Relaxed structures: In0.5625Al0.4375As0.125P0.875/In0.9375Ga0.0625P on InP(001)

Each layer is strained to the substrate's lattice, and an alloy is one quasirandom cell.

Bulk In0.5625Al0.4375As0.125P0.875, strained in its (001) plane (7 Al, 2 As, 9 In and 14 P atoms), relaxed in r2SCAN+rVV10:
32
Lattice="8.3226 0 0 0 8.3226 0 0 0 11.0608" pbc="T T T"
In 0 0.03 0.608
Al 0.029 4.134 0.626
In 4.163 8.318 0.643
In 4.127 4.162 0.666
P 6.35 4.168 1.938
P 1.968 4.052 2.051
P 6.251 8.314 2.091
As 2.072 0.1 2.21
In 6.258 2.137 3.48
Al 2.062 2.18 3.521
In 2.059 6.143 3.533
In 6.265 6.184 3.496
P 0.103 2.198 4.881
P 4.058 2.209 4.853
P 4.171 6.13 4.972
P 8.313 6.135 5
In 0.036 0.033 6.265
In 4.121 0.042 6.278
Al 0.026 4.136 6.276
Al 4.135 4.132 6.276
P 6.249 4.048 7.484
P 2.074 4.165 7.599
P 6.259 0.099 7.68
P 2.059 8.316 7.797
Al 2.021 2.126 8.926
Al 6.307 2.132 8.906
In 6.265 6.177 8.946
Al 2.061 6.193 8.966
As 4.17 2.097 10.148
P 8.32 2.199 10.245
P 4.057 6.225 10.261
P 0.109 6.128 10.351

A superlattice of the two layers (9 Al, 3 As, 1 Ga, 38 In and 45 P atoms), relaxed in r2SCAN:
96
Lattice="8.3226 0 0 0 8.3226 0 0 0 34.083" pbc="T T T"
In 4.174 0.018 0.695
In 8.312 0.018 0.697
Al 0.018 4.135 0.679
In 4.139 4.134 0.668
P 6.339 4.155 1.978
P 1.981 4.057 2.065
P 6.241 0.001 2.16
As 2.083 0.095 2.254
In 6.257 2.143 3.53
Al 2.065 2.188 3.541
In 6.252 6.176 3.525
In 2.071 6.136 3.558
P 0.111 2.201 4.902
P 4.051 2.212 4.88
P 4.169 6.13 5.003
P 8.315 6.133 5.007
In 0.038 0.03 6.272
In 4.118 0.044 6.296
Al 0.028 4.141 6.284
Al 4.133 4.133 6.291
P 6.251 4.05 7.478
P 2.072 4.168 7.597
P 6.26 0.1 7.686
P 2.056 8.316 7.807
Al 2.019 2.134 8.915
Al 6.309 2.139 8.895
In 6.262 6.172 8.94
Al 2.061 6.186 8.959
As 4.169 2.114 10.126
P 8.32 2.213 10.222
P 4.054 6.21 10.247
P 0.11 6.115 10.334
In 0.004 0.033 11.609
In 4.157 8.321 11.648
Al 0.03 4.132 11.68
In 4.123 4.158 11.731
P 6.355 4.17 12.996
P 1.959 4.048 13.119
P 6.253 8.314 13.064
As 2.068 0.111 13.198
In 6.264 2.101 14.483
In 2.047 6.181 14.54
In 6.277 6.222 14.505
Al 2.055 2.147 14.558
P 4.071 2.115 15.843
P 0.087 2.094 15.898
P 4.169 6.219 15.938
P 8.315 6.235 16.013
In 4.136 0.03 17.337
In 0.022 0.034 17.4
In 0.01 4.131 17.425
In 4.15 4.138 17.396
P 6.225 0.03 18.808
P 6.233 4.138 18.848
P 2.096 0.023 18.867
P 2.088 4.145 18.885
In 6.234 2.072 20.322
In 2.085 6.249 20.306
In 6.236 6.256 20.26
In 2.087 2.079 20.373
P 4.174 6.246 21.747
P 8.309 6.247 21.738
P 4.186 2.079 21.82
P 8.297 2.079 21.808
In 4.189 4.191 23.241
In 8.294 4.191 23.237
In 4.188 8.295 23.246
In 8.295 8.296 23.241
P 2.081 4.164 24.657
P 2.08 8.32 24.656
P 6.241 4.266 24.756
P 6.242 8.217 24.754
In 2.085 2.078 26.107
In 6.238 2.078 26.109
In 2.085 6.244 26.108
Ga 6.24 6.244 26.109
P 8.22 6.243 27.452
P 4.266 6.252 27.47
P 0 2.076 27.551
P 4.163 2.068 27.57
In 4.184 4.188 28.967
In 8.301 4.188 28.955
In 4.19 8.292 29.011
In 8.297 8.292 28.967
P 2.077 4.187 30.395
P 6.248 4.174 30.441
P 2.06 8.294 30.426
P 6.268 8.304 30.491
In 2.056 2.092 31.85
In 6.27 2.1 31.895
In 2.056 6.227 31.909
In 6.272 6.215 31.95
P 4.153 2.069 33.285
P 4.148 6.244 33.347
P 0.011 2.179 33.389
P 0.021 6.138 33.449
